Relaxed crystal structures

Ta3B2C2 (P-6m2), relaxed in r2SCAN:
{"group": "P-6m2", "cell": {"a": 3.076, "c": 8.74}, "sites": [["Ta", "2g", 0, 0, 0.1921], ["Ta", "1f", "2/3", "1/3", 0.5], ["B", "1c", "1/3", "2/3", 0], ["B", "1e", "2/3", "1/3", 0], ["C", "2h", "1/3", "2/3", 0.3434]]}

Ta3B2C2 (P-6m2), relaxed in PBEsol:
{"group": "P-6m2", "cell": {"a": 3.065, "c": 8.69}, "sites": [["Ta", "2g", 0, 0, 0.1927], ["Ta", "1f", "2/3", "1/3", 0.5], ["B", "1c", "1/3", "2/3", 0], ["B", "1e", "2/3", "1/3", 0], ["C", "2h", "1/3", "2/3", 0.3436]]}

TaRe2C2 (P63/mmc), relaxed in r2SCAN:
{"group": "P6_3/mmc", "cell": {"a": 2.887, "c": 15.901}, "sites": [["Ta", "2c", "1/3", "2/3", 0.25], ["Re", "4f", "1/3", "2/3", 0.0689], ["C", "4f", "1/3", "2/3", 0.6518]]}

Ta4B2C3 (P-6m2), relaxed in r2SCAN:
{"group": "P-6m2", "cell": {"a": 3.115, "c": 11.31}, "sites": [["Ta", "2g", 0, 0, 0.1485], ["Ta", "2i", "2/3", "1/3", 0.3773], ["B", "1c", "1/3", "2/3", 0], ["B", "1e", "2/3", "1/3", 0], ["C", "2h", "1/3", "2/3", 0.264], ["C", "1b", 0, 0, 0.5]]}

Ta3B2C2 (R-3m), relaxed in r2SCAN:
{"group": "R-3m", "cell": {"a": 3.117, "c": 25.563}, "sites": [["Ta", "3a", 0, 0, 0], ["Ta", "6c", 0, 0, 0.4351], ["B", "6c", 0, 0, 0.1666], ["C", "6c", 0, 0, 0.2833]]}

Ta3B2C2 (P63/mmc), relaxed in r2SCAN:
{"group": "P6_3/mmc", "cell": {"a": 3.112, "c": 17.103}, "sites": [["Ta", "2a", 0, 0, 0], ["Ta", "4f", "1/3", "2/3", 0.1524], ["B", "2b", 0, 0, 0.25], ["B", "2d", "1/3", "2/3", 0.75], ["C", "4f", "1/3", "2/3", 0.5752]]}

Ta5B2C4 (P-6m2), relaxed in r2SCAN:
{"group": "P-6m2", "cell": {"a": 3.121, "c": 13.747}, "sites": [["Ta", "2g", 0, 0, 0.1195], ["Ta", "2i", "2/3", "1/3", 0.3115], ["Ta", "1d", "1/3", "2/3", 0.5], ["B", "1c", "1/3", "2/3", 0], ["B", "1e", "2/3", "1/3", 0], ["C", "2h", "1/3", "2/3", 0.2164], ["C", "2g", 0, 0, 0.4016]]}

Ta5B2C4 (P63/mmc), relaxed in r2SCAN:
{"group": "P6_3/mmc", "cell": {"a": 3.128, "c": 27.419}, "sites": [["Ta", "2a", 0, 0, 0], ["Ta", "4f", "1/3", "2/3", 0.5935], ["Ta", "4f", "1/3", "2/3", 0.1901], ["B", "2b", 0, 0, 0.25], ["B", "2d", "1/3", "2/3", 0.75], ["C", "4f", "1/3", "2/3", 0.0479], ["C", "4e", 0, 0, 0.1417]]}

Ta5B2C4 (Immm), relaxed in r2SCAN:
{"group": "Immm", "cell": {"a": 3.192, "b": 3.057, "c": 23.54}, "sites": [["Ta", "2a", 0, 0, 0], ["Ta", "4j", 0.5, 0, 0.3892], ["Ta", "4j", 0.5, 0, 0.2043], ["B", "4i", 0, 0, 0.4615], ["C", "4j", 0.5, 0, 0.0757], ["C", "4j", 0.5, 0, 0.2958]]}
